Relaxed structures from a DFT study of these cases:
- Sn on Zn's site near the interface of amorphous Al2O3 on amorphous InGaZn4O7
- Sn on Zn's site with added H near the interface of amorphous Al2O3 on amorphous InGaZn4O7

They can include metastable forms and reference structures, such as a clean host or a free molecule. Learned potentials proposed many of the starting structures, and made any amorphous part.

A periodic cell (Al52Ga11HIn11O155SnZn43, charge +1), relaxed in r2SCAN:
274
Lattice="11 0 0 0 11 0 0 0 25.5228" pbc="T T T"
O 2.192 0.341 0.007
Al 3.635 1.367 0.057
Zn 3.585 4.411 0.051
Zn 0.559 1.337 0.198
O 5.542 3.924 0.176
O 8.562 7.754 0.172
Al 10.69 4.586 0.359
Zn 2.25 6.988 0.4
Zn 10.517 7.914 0.428
Zn 5.096 8.653 0.397
Ga 6.659 0.509 0.519
O 7.008 9.738 0.595
In 7.561 5.816 0.666
O 3.218 8.857 0.804
Zn 8.631 2.316 1.426
O 2.994 5.603 1.445
O 6.02 7.201 1.432
O 3.963 1.891 1.713
O 10.428 1.556 1.829
O 6.888 1.373 2.128
O 7.762 3.987 2.065
O 10.85 4.473 2.149
O 0.884 7.606 2.075
In 7.75 8.448 2.125
In 5.709 3.193 2.271
Zn 4.47 6.517 2.372
Zn 1.354 5.699 2.574
O 8.713 6.604 2.568
Zn 2.364 8.9 2.636
Zn 10.718 10.891 2.787
Ga 3.054 0.949 3.044
O 9.542 9.358 2.956
O 1.673 10.681 3.038
Zn 0.337 2.769 3.16
O 4.879 4.871 3.31
Zn 10.48 7.665 3.492
In 8.951 4.813 3.629
O 3.803 7.901 3.609
O 6.957 9.573 3.661
Zn 6.327 0.598 3.831
O 2.158 2.424 3.803
O 4.414 10.966 3.791
O 5.456 2.489 4.39
O 1.949 5.452 4.436
Zn 5.248 8.97 4.424
In 3.432 3.841 4.636
Ga 8.659 10.002 4.607
O 10.196 3.355 4.7
O 10.29 0.155 4.785
Zn 5.739 5.768 4.808
O 0.937 8.368 4.803
O 9.956 6.305 5.034
Zn 2.611 7.282 5.045
Zn 1.047 10.321 5.182
O 7.672 0.427 5.347
O 7.56 5.012 5.253
O 6.364 7.39 5.55
Zn 4.334 0.578 5.655
In 0.373 4.819 5.733
O 8.921 8.638 5.829
Zn 9.433 1.579 5.872
Ga 8.134 6.848 5.898
O 2.477 0.27 6.129
In 6.454 3.254 6.146
O 4.651 4.664 6.064
O 5.03 9.77 6.197
O 1.818 3.585 6.648
In 10.779 7.952 6.552
O 3.288 7.712 6.79
Zn 6.645 10.773 6.883
O 5.43 1.459 7.049
Zn 1.515 1.651 6.955
O 8.204 2.478 7.097
Zn 5.369 8.139 7.205
Zn 2.896 9.611 7.324
O 0.57 6.166 7.417
O 0.826 9.504 7.388
O 10.711 1.478 7.562
O 8.716 6.821 7.72
Zn 4.685 5.118 7.932
O 6.235 4.015 8.203
Zn 2.351 6.796 8.16
O 6.756 9.582 8.396
Zn 4.207 1.181 8.532
Zn 9.691 2.851 8.485
Ga 1.949 3.82 8.505
O 5.594 6.749 8.505
Zn 0.063 10.817 8.562
Zn 6.955 2.28 8.698
O 2.526 2.092 8.843
Zn 7.292 5.594 8.821
Zn 10.229 5.702 8.895
O 3.841 10.3 8.901
O 3.107 5.12 9.062
In 8.329 8.433 9.114
O 8.792 4.433 9.304
O 0.398 4.011 9.442
O 9.524 10.064 9.594
O 2.341 7.73 9.79
O 5.67 1.348 9.897
O 8.538 1.985 10.002
Zn 5.686 10.215 10.011
O 1.12 10.918 10.22
O 10.372 7.079 10.264
Zn 5.542 7.297 10.35
O 7.523 7.032 10.411
In 2.825 9.608 10.649
Ga 8.547 0.292 10.688
In 2.061 1.675 10.909
Ga 1.041 7.254 10.95
Ga 8.382 3.624 11.007
Zn 3.504 5.127 11.035
O 4.746 8.861 11.2
Ga 5.388 2.426 11.332
O 6.581 3.844 11.338
Zn 10.752 9.827 11.31
O 7.171 10.318 11.294
O 3.65 3.16 11.371
Zn 0.285 4.404 11.404
O 3.375 0.318 11.836
Zn 8.925 6.867 11.813
O 9.474 4.84 11.897
O 4.901 6.174 11.872
O 1.69 5.767 11.958
O 1.211 8.738 12.029
O 9.748 0.275 12.076
O 0.659 2.64 12.139
O 9.396 8.621 12.64
Zn 6.34 5.214 12.784
O 8.478 2.516 12.882
Zn 4.815 7.914 12.906
Ga 10.166 1.783 12.986
Zn 7.776 9.638 12.995
O 5.598 1.58 13.111
Al 4.034 0.592 13.41
O 7.88 6.288 13.532
Al 1.932 6.189 13.735
Zn 10.987 8.608 13.695
Sn 4.241 3.598 13.787
Zn 8.929 4.652 13.841
O 3.159 7.478 13.961
Ga 7.158 2.175 14.15
O 6.35 8.452 14.082
O 3.141 1.9 14.153
Zn 1.347 2.76 14.17
O 2.436 4.573 14.335
O 0.4 6.815 14.342
O 0.137 1.216 14.383
O 4.188 10.08 14.364
O 10.48 3.813 14.471
O 6.867 4.042 14.457
O 7.229 10.799 14.578
O 1.266 9.661 14.794
Al 7.548 7.353 14.934
Al 2.868 8.941 14.954
H 4.194 6.359 15.228
Al 5.794 9.868 15.237
Al 0.359 10.989 15.551
O 7.882 1.892 15.872
O 4.3 5.696 15.934
O 8.973 7.861 15.867
O 4.797 3.293 16.007
Al 6.147 4.692 16.028
O 9.717 10.417 15.984
Al 8.143 0.181 16.052
O 6.678 6.42 16.137
Al 0.282 6.763 16.114
Al 10.712 3.857 16.17
Al 2.731 4.539 16.216
O 1.438 3.279 16.298
O 1.88 6.103 16.37
O 5.361 0.234 16.541
O 3.196 8.46 16.607
O 10.18 5.505 16.694
O 6.356 8.959 16.671
O 0.943 0.564 17.022
Al 9.708 8.961 17.003
Al 4.891 1.863 17.086
O 7.527 4.237 17.096
O 0.342 8.269 17.092
O 9.886 2.938 17.345
Al 3.427 6.505 17.502
Al 1.618 2.014 17.563
Al 8.013 2.57 17.582
Al 8.7 5.399 17.691
Al 6.405 7.472 17.748
O 7.732 0.001 17.784
O 3.323 1.6 17.901
Al 1.938 8.722 17.86
O 3.18 4.673 17.953
Al 6.063 10.27 17.987
O 6.189 2.412 18.202
O 5.024 6.526 18.383
O 7.786 6.641 18.546
O 2.457 7.294 18.713
O 9.492 9.455 18.7
O 2.237 10.115 18.855
O 1.136 2.944 18.977
O 5.909 8.822 19.047
O 8.792 1.921 19.145
Al 10.226 3.089 19.186
O 9.229 4.625 19.233
O 5.113 0.188 19.334
Al 8.945 0.153 19.281
Al 3.355 0.43 19.267
Al 2.555 4.191 19.541
Al 5.772 3.122 19.746
O 3.972 3.088 20.131
O 6.471 4.725 20.076
O 1.158 5.319 20.076
Al 5.201 5.959 20.062
Al 10.013 8.55 20.103
Al 8.162 5.672 20.219
O 0.739 8.453 20.179
O 10.694 0.284 20.28
Al 2.011 7.006 20.385
Al 1.207 10.188 20.447
O 9.304 7.055 20.491
O 3.591 5.579 20.637
Al 5.027 8.669 20.581
O 7.767 10.799 20.591
O 2.473 0.47 20.815
Al 6.125 0.362 20.887
O 10.561 3.039 20.997
O 3.307 8.366 21.022
O 5.955 2.091 21.169
O 5.862 7.182 21.176
Al 0.585 4.396 21.445
Al 10.769 1.433 21.716
O 9.557 9.227 21.69
O 5.304 10.005 21.672
Al 4.303 2.635 21.875
O 2.2 3.788 22.051
O 8.378 5.591 22.068
O 1.843 6.651 22.167
Al 9.043 7.333 22.227
Al 8.41 10.493 22.269
O 0.966 10.113 22.382
Al 3.302 5.346 22.523
Al 2.376 0.343 22.61
O 9.248 1.137 22.551
O 3.997 1.157 22.794
O 4.734 4.099 22.824
Al 2.991 8.088 22.789
O 6.846 0.336 23.018
O 1.095 1.636 22.973
O 10.795 4.845 22.98
O 7.632 7.991 23
Al 5.986 7.242 23.087
O 4.227 6.839 23.166
O 10.453 7.52 23.307
O 7.567 3.399 23.4
Al 8.971 4.598 23.36
Al 10.631 9.343 23.398
Al 5.083 10.578 23.408
O 3.27 9.865 23.516
Al 7.909 1.68 23.565
Al 0.831 6.37 23.686
Al 1.668 3.281 23.791
O 8.974 9.966 23.937
Al 6.059 4.242 24.006
O 2.295 5.104 24.104
O 5.755 8.88 24.111
O 6.554 5.906 24.207
O 1.951 7.881 24.254
Al 7.704 8.905 24.575
O 3.056 2.755 24.76
Al 2.135 9.59 25.04
O 5.06 0.423 25.107
O 0.416 3.174 25.121
O 9.081 4.735 25.142
O 0.312 9.564 25.111
O 8.022 1.496 25.289
O 0.348 6.152 25.445

A periodic cell (Al52Ga11HIn11O155SnZn43, charge +1), relaxed in r2SCAN:
274
Lattice="11 0 0 0 11 0 0 0 25.5228" pbc="T T T"
O 2.175 0.318 -0.001
Al 3.618 1.348 0.051
Zn 3.57 4.39 0.053
Zn 0.548 1.313 0.219
O 5.523 3.89 0.167
O 8.553 7.743 0.172
Al 10.684 4.566 0.365
Zn 2.238 6.974 0.399
Zn 10.507 7.891 0.445
Zn 5.085 8.639 0.396
Ga 6.64 0.496 0.517
O 6.993 9.724 0.59
In 7.557 5.807 0.668
O 3.204 8.84 0.799
Zn 8.613 2.306 1.417
O 2.987 5.593 1.441
O 6.011 7.193 1.431
O 3.952 1.876 1.704
O 10.413 1.554 1.837
O 6.872 1.369 2.118
O 7.756 3.982 2.064
O 0.874 7.602 2.081
In 7.742 8.444 2.129
O 10.848 4.467 2.154
In 5.697 3.193 2.269
Zn 4.455 6.52 2.375
Zn 1.349 5.696 2.581
O 8.704 6.6 2.56
Zn 2.359 8.898 2.638
Zn 10.714 10.891 2.793
Ga 3.049 0.954 3.047
O 9.537 9.36 2.954
O 1.669 10.682 3.036
Zn 0.33 2.768 3.171
O 4.874 4.877 3.308
Zn 10.482 7.678 3.511
In 8.947 4.817 3.631
O 3.8 7.909 3.615
O 6.952 9.585 3.656
Zn 6.318 0.614 3.836
O 2.158 2.431 3.803
O 4.406 10.975 3.802
O 5.461 2.504 4.382
O 1.951 5.474 4.44
Zn 5.249 8.979 4.435
In 3.425 3.853 4.647
Ga 8.653 10.022 4.601
O 10.197 3.369 4.707
O 10.293 0.166 4.788
Zn 5.741 5.782 4.799
O 0.936 8.384 4.82
O 9.956 6.32 5.033
Zn 2.614 7.302 5.068
Zn 1.049 10.333 5.18
O 7.676 0.453 5.338
O 7.561 5.033 5.252
O 6.357 7.403 5.557
Zn 4.325 0.585 5.665
In 0.374 4.842 5.737
O 8.919 8.657 5.813
Zn 9.44 1.6 5.876
Ga 8.13 6.87 5.903
O 2.468 0.27 6.147
In 6.455 3.272 6.147
O 4.654 4.686 6.06
O 5.05 9.794 6.203
O 1.835 3.601 6.625
In 10.766 7.968 6.568
O 3.288 7.751 6.812
Zn 6.655 10.818 6.889
O 5.423 1.488 7.033
Zn 1.525 1.672 6.964
O 8.21 2.504 7.098
Zn 5.383 8.178 7.223
O 0.583 6.188 7.422
O 0.823 9.495 7.44
Zn 2.891 9.642 7.361
O 10.719 1.515 7.56
O 8.74 6.879 7.719
Zn 4.713 5.18 7.917
O 6.258 4.069 8.188
Zn 2.329 6.875 8.195
O 6.774 9.628 8.402
Zn 4.229 1.212 8.535
Zn 9.699 2.89 8.497
Ga 1.975 3.855 8.479
O 5.612 6.799 8.531
Zn 0.06 10.855 8.562
Zn 6.988 2.353 8.719
O 2.556 2.135 8.835
Zn 7.311 5.641 8.845
Zn 10.252 5.742 8.921
O 3.869 10.328 8.927
O 3.117 5.172 9.018
In 8.382 8.518 9.104
O 8.817 4.487 9.319
O 0.43 4.03 9.428
O 9.528 10.168 9.631
O 5.686 1.409 9.889
O 2.442 7.705 9.891
O 8.546 2.057 10.01
Zn 5.722 10.27 10.026
O 10.413 7.194 10.212
O 1.18 10.965 10.184
O 7.555 7.116 10.4
Zn 5.584 7.402 10.364
In 2.864 9.657 10.697
Ga 8.571 0.397 10.774
In 2.075 1.72 10.899
Zn 3.464 5.368 10.95
Ga 1.051 7.32 10.999
Ga 8.43 3.682 11.064
Ga 5.459 2.494 11.325
O 3.676 3.253 11.341
O 6.612 3.952 11.304
O 4.78 8.929 11.265
Zn 10.783 9.995 11.32
O 7.19 10.389 11.314
Zn 0.401 4.43 11.38
Zn 8.973 7.003 11.743
O 9.587 4.952 11.831
O 3.362 0.394 11.909
O 4.967 6.214 11.855
O 1.686 5.838 11.998
O 1.184 8.847 12.016
O 9.83 0.459 12.096
O 0.74 2.694 12.186
O 9.373 8.734 12.615
O 8.429 2.586 12.806
Zn 6.494 5.321 12.773
Zn 4.73 7.869 12.948
Zn 7.699 9.635 13.005
O 5.691 1.625 13.052
Ga 10.159 1.982 13.098
Al 4.164 0.654 13.427
Sn 4.103 3.907 13.424
O 7.996 6.354 13.569
Zn 10.977 8.679 13.643
Zn 9.529 5.212 13.781
Al 1.81 6.22 13.931
O 2.991 7.558 13.854
Ga 7.136 2.425 14.125
O 0.073 6.731 14.149
O 6.282 8.352 14.131
O 3.368 2.024 14.229
Zn 1.492 2.599 14.181
O 2.3 4.505 14.227
O 0.192 1.178 14.375
O 10.373 3.657 14.402
O 6.563 4.152 14.428
O 4.195 10.109 14.392
O 7.188 10.659 14.62
Al 2.87 8.94 14.94
O 1.233 9.607 14.851
Al 7.538 7.338 14.997
Al 5.783 9.76 15.291
H 4.373 2.576 15.422
Al 0.34 10.965 15.568
O 7.845 1.885 15.796
O 1.663 6.156 15.944
O 9.104 7.743 15.878
Al 8.12 0.178 15.996
Al 5.971 4.707 16.045
O 4.25 5.423 15.972
Al 10.963 6.805 15.988
O 9.691 10.384 15.968
O 4.968 2.895 16.147
Al 10.646 3.735 16.105
Al 2.576 4.626 16.127
O 6.695 6.379 16.191
O 1.397 3.241 16.259
O 5.335 0.033 16.646
O 10.073 5.383 16.588
O 3.239 8.368 16.572
O 6.545 8.87 16.7
O 0.917 0.552 17.035
Al 9.701 8.96 17.024
O 7.399 4.153 17.094
O 0.31 8.216 17.092
O 9.831 2.854 17.314
Al 4.952 1.604 17.351
Al 3.563 6.444 17.432
Al 1.621 1.996 17.558
Al 7.974 2.499 17.581
Al 8.611 5.296 17.641
O 7.754 0.033 17.76
Al 6.444 7.39 17.775
Al 1.936 8.604 17.805
O 2.936 4.72 17.886
O 3.291 1.51 17.963
Al 6.152 10.16 18.021
O 6.24 2.308 18.34
O 5.07 6.423 18.401
O 7.816 6.578 18.559
O 2.478 7.184 18.638
O 9.448 9.418 18.711
O 2.205 9.998 18.822
O 1.105 2.916 18.958
O 5.902 8.739 19.057
O 8.801 1.891 19.172
Al 10.214 3.046 19.167
O 9.219 4.568 19.187
O 5.103 0.133 19.309
Al 8.95 0.135 19.293
Al 3.319 0.284 19.262
Al 2.503 4.179 19.496
Al 5.783 3.114 19.812
O 3.967 3.132 20.093
O 6.492 4.704 20.124
O 1.137 5.279 20.091
Al 5.206 5.919 20.104
Al 10 8.493 20.096
Al 8.194 5.616 20.211
O 0.726 8.376 20.157
O 10.682 0.228 20.276
Al 2.026 6.949 20.347
Al 1.184 10.107 20.436
O 9.31 6.999 20.499
O 3.572 5.583 20.634
Al 5.013 8.631 20.595
O 7.732 10.769 20.572
O 2.451 0.383 20.797
Al 6.098 0.351 20.897
O 10.557 3.002 20.986
O 3.287 8.336 20.996
O 5.88 2.064 21.212
O 5.849 7.159 21.201
Al 0.59 4.341 21.452
Al 10.745 1.396 21.701
O 9.532 9.185 21.674
O 5.268 9.988 21.66
Al 4.194 2.645 21.868
O 2.224 3.724 22.051
O 8.389 5.543 22.072
O 1.832 6.623 22.156
Al 9.027 7.29 22.23
Al 8.389 10.455 22.252
O 0.949 10.051 22.372
O 9.219 1.104 22.526
Al 3.292 5.337 22.529
Al 2.345 0.299 22.599
O 3.94 1.142 22.783
O 4.717 4.094 22.815
Al 2.96 8.065 22.773
O 6.825 0.302 23.001
O 1.067 1.597 22.957
O 10.807 4.785 22.99
O 7.621 7.955 23.007
Al 5.968 7.221 23.105
O 4.206 6.83 23.17
O 10.438 7.482 23.303
O 7.556 3.368 23.401
Al 8.972 4.553 23.367
Al 10.613 9.303 23.399
Al 5.056 10.558 23.403
O 3.25 9.836 23.507
Al 7.888 1.646 23.555
Al 0.824 6.343 23.684
Al 1.645 3.252 23.798
O 8.96 9.94 23.921
Al 6.044 4.214 24
O 2.277 5.077 24.095
O 5.742 8.864 24.105
O 6.535 5.88 24.213
O 1.932 7.856 24.248
Al 7.692 8.886 24.574
O 3.036 2.736 24.76
Al 2.117 9.566 25.035
O 5.044 0.408 25.093
O 0.402 3.146 25.13
O 9.075 4.712 25.145
O 0.294 9.537 25.107
O 8.013 1.464 25.279
O 0.341 6.132 25.446

A periodic cell (Al52Ga11HIn11O155SnZn43, charge +2, net moment 1 μB), relaxed in r2SCAN:
274
Lattice="11 0 0 0 11 0 0 0 25.5228" pbc="T T T"
O 2.197 0.328 0.022
Al 3.636 1.361 0.043
Zn 3.585 4.394 0.05
Zn 0.562 1.327 0.189
O 5.537 3.909 0.168
O 8.568 7.754 0.183
Zn 2.283 6.954 0.347
Al 10.698 4.581 0.356
Zn 10.529 7.909 0.426
Zn 5.101 8.647 0.392
Ga 6.655 0.506 0.517
O 7.01 9.735 0.597
In 7.565 5.821 0.661
O 3.217 8.837 0.787
Zn 8.622 2.329 1.403
O 2.998 5.601 1.443
O 6.021 7.203 1.441
O 3.965 1.898 1.698
O 10.422 1.568 1.819
O 6.883 1.376 2.124
O 7.763 3.999 2.063
O 10.855 4.478 2.148
O 0.864 7.615 2.098
In 7.745 8.453 2.135
In 5.714 3.204 2.263
Zn 4.463 6.528 2.376
Zn 1.353 5.715 2.565
O 8.716 6.615 2.591
Zn 2.358 8.893 2.599
Zn 10.665 10.903 2.756
Ga 3.05 0.967 3.016
O 9.53 9.359 2.987
O 1.659 10.69 3.01
Zn 0.331 2.781 3.157
O 4.881 4.884 3.314
Zn 10.472 7.666 3.514
In 8.94 4.822 3.64
O 3.787 7.916 3.615
O 6.949 9.587 3.674
Zn 6.316 0.627 3.843
O 2.155 2.422 3.809
O 4.389 10.993 3.812
O 5.474 2.511 4.382
O 1.948 5.471 4.439
Zn 5.231 8.996 4.409
In 3.435 3.852 4.627
Ga 8.649 10.007 4.632
O 10.193 3.371 4.704
O 10.287 0.168 4.786
Zn 5.75 5.772 4.807
O 0.939 8.413 4.854
Zn 1.092 10.375 5.014
O 9.943 6.34 5.075
Zn 2.61 7.301 5.065
O 7.562 5.019 5.278
O 7.666 0.44 5.366
O 6.365 7.393 5.57
Zn 4.272 0.565 5.678
In 0.373 4.833 5.726
Zn 9.419 1.579 5.887
Ga 8.135 6.858 5.939
O 8.908 8.668 5.894
O 4.645 4.677 6.071
O 2.41 0.211 6.175
In 6.445 3.263 6.159
O 5.006 9.773 6.196
O 1.808 3.559 6.637
In 10.782 8.004 6.584
O 3.279 7.689 6.833
Zn 6.609 10.797 6.882
O 5.393 1.476 7.031
Zn 1.487 1.638 6.977
O 8.204 2.498 7.122
Zn 5.336 8.128 7.17
O 0.554 6.165 7.415
Zn 2.869 9.599 7.366
O 10.693 1.422 7.587
O 0.886 9.287 7.725
O 8.639 6.842 7.796
Zn 4.668 5.157 7.929
O 6.22 4.051 8.22
Zn 2.252 6.849 8.206
O 6.67 9.646 8.43
Zn 9.718 2.838 8.516
Ga 1.972 3.832 8.477
Zn 4.239 1.207 8.553
O 5.581 6.801 8.558
Zn 0.03 10.77 8.582
Zn 6.999 2.344 8.733
O 2.578 2.131 8.891
Zn 7.275 5.596 8.873
Zn 10.228 5.697 8.878
O 3.833 10.332 8.931
O 3.099 5.131 9.089
In 8.16 8.458 9.149
O 8.81 4.438 9.336
O 0.409 3.962 9.407
O 9.468 10.034 9.64
O 5.695 1.429 9.934
O 2.655 7.662 9.91
O 8.559 2.006 10.04
Zn 4.788 7.421 10.15
Zn 5.66 10.273 10.079
O 10.655 7.059 10.195
O 1.105 10.994 10.24
O 7.603 6.946 10.527
Ga 8.547 0.32 10.742
In 2.791 9.717 10.68
In 2.083 1.729 10.931
Ga 1.256 7.229 11.032
Ga 8.456 3.643 11.076
Zn 3.457 5.092 11.117
Ga 5.463 2.549 11.341
O 6.648 3.975 11.338
Zn 0.402 4.408 11.335
O 4.701 8.965 11.295
Zn 10.74 9.883 11.29
O 7.165 10.334 11.326
O 3.721 3.205 11.55
Zn 9.253 6.966 11.6
O 3.418 0.393 11.844
O 9.607 4.94 11.829
O 4.839 6.247 11.796
Zn 6.703 5.88 11.983
O 1.213 8.804 11.973
O 9.754 0.32 12.125
O 1.735 5.735 12.056
O 0.69 2.666 12.159
O 9.407 8.604 12.626
O 8.471 2.574 12.824
Ga 10.173 1.864 13.036
Zn 4.74 7.885 12.958
Zn 7.761 9.588 12.998
O 5.63 1.716 13.162
Al 4.097 0.555 13.421
O 7.888 6.125 13.643
Zn 0.041 8.643 13.636
Zn 9.654 5.267 13.754
Sn 4.312 3.49 13.92
O 3.006 7.536 13.863
Al 1.904 6.14 13.982
Ga 7.22 2.332 14.139
H 7.166 4.878 14.086
O 0.134 6.702 14.133
O 6.363 8.356 14.094
O 3.193 1.804 14.225
Zn 1.419 2.675 14.19
O 2.534 4.448 14.275
O 0.159 1.176 14.376
O 10.479 3.712 14.418
O 4.228 10.027 14.359
O 6.597 4.136 14.497
O 7.223 10.714 14.569
O 1.258 9.616 14.826
Al 7.556 7.3 14.982
Al 2.878 8.906 14.959
Al 5.83 9.785 15.258
Al 0.344 10.961 15.562
O 7.867 1.893 15.805
O 9.125 7.736 15.825
O 1.672 6.09 15.917
Al 8.134 0.173 16.003
O 4.868 3.127 15.953
O 4.275 5.562 16.012
Al 0.002 6.792 15.982
O 9.693 10.367 15.953
Al 10.677 3.767 16.137
Al 2.666 4.609 16.189
Al 5.938 4.765 16.185
O 6.716 6.413 16.221
O 1.424 3.266 16.279
O 5.359 0.124 16.561
O 10.088 5.407 16.611
O 3.227 8.371 16.594
O 6.558 8.94 16.684
O 0.896 0.562 17.031
Al 9.707 8.942 17.007
Al 4.885 1.759 17.08
O 7.423 4.182 17.113
O 0.326 8.214 17.068
O 9.833 2.868 17.32
Al 3.595 6.505 17.459
Al 1.616 2.001 17.552
Al 7.962 2.507 17.59
Al 8.637 5.322 17.667
O 7.757 0.09 17.758
Al 6.472 7.462 17.797
Al 1.928 8.631 17.838
O 3.312 1.551 17.886
O 3.006 4.74 17.926
Al 6.126 10.258 18.006
O 6.151 2.348 18.206
O 5.103 6.475 18.42
O 7.841 6.618 18.564
O 2.477 7.199 18.642
O 9.447 9.431 18.688
O 2.24 10.053 18.801
O 1.112 2.925 18.958
O 5.925 8.797 19.032
Al 3.357 0.357 19.232
O 8.765 1.928 19.184
Al 10.211 3.061 19.176
O 9.236 4.594 19.203
O 5.118 0.144 19.331
Al 8.955 0.16 19.29
Al 2.512 4.186 19.52
Al 5.763 3.101 19.739
O 3.96 3.114 20.095
O 6.49 4.693 20.083
O 1.141 5.301 20.082
Al 5.221 5.923 20.109
O 0.742 8.421 20.105
Al 10.01 8.517 20.084
Al 8.2 5.637 20.219
O 10.687 0.263 20.252
Al 2.032 6.965 20.346
Al 1.204 10.153 20.404
O 9.341 7.014 20.503
O 3.585 5.585 20.633
Al 5.031 8.652 20.572
O 7.752 10.777 20.571
O 2.468 0.43 20.771
Al 6.116 0.353 20.905
O 10.562 3.021 20.991
O 3.303 8.349 20.979
O 5.919 2.08 21.162
O 5.872 7.175 21.183
Al 0.58 4.376 21.447
Al 10.764 1.413 21.7
O 9.554 9.207 21.668
O 5.296 9.981 21.669
Al 4.264 2.643 21.854
O 2.206 3.768 22.047
O 8.379 5.57 22.07
O 1.837 6.649 22.148
Al 9.042 7.314 22.227
Al 8.404 10.471 22.25
O 0.966 10.08 22.343
O 9.241 1.117 22.528
Al 3.299 5.347 22.52
Al 2.372 0.321 22.571
O 3.978 1.15 22.765
O 4.731 4.101 22.808
Al 2.976 8.085 22.757
O 6.837 0.328 22.989
O 1.092 1.61 22.955
O 10.799 4.828 22.983
O 7.635 7.976 23.005
Al 5.983 7.241 23.093
O 4.22 6.847 23.155
O 10.447 7.51 23.308
O 7.566 3.386 23.4
Al 8.973 4.58 23.363
Al 10.631 9.331 23.383
Al 5.075 10.566 23.401
Al 7.906 1.665 23.55
O 3.262 9.858 23.498
Al 0.827 6.365 23.672
Al 1.665 3.266 23.783
O 8.973 9.957 23.92
Al 6.055 4.232 23.997
O 2.296 5.102 24.098
O 5.759 8.878 24.11
O 6.544 5.899 24.211
O 1.944 7.879 24.234
Al 7.71 8.899 24.576
O 3.054 2.746 24.746
Al 2.134 9.583 25.026
O 5.06 0.418 25.092
O 0.417 3.164 25.116
O 9.085 4.729 25.145
O 0.311 9.565 25.096
O 8.021 1.48 25.276
O 0.36 6.15 25.444
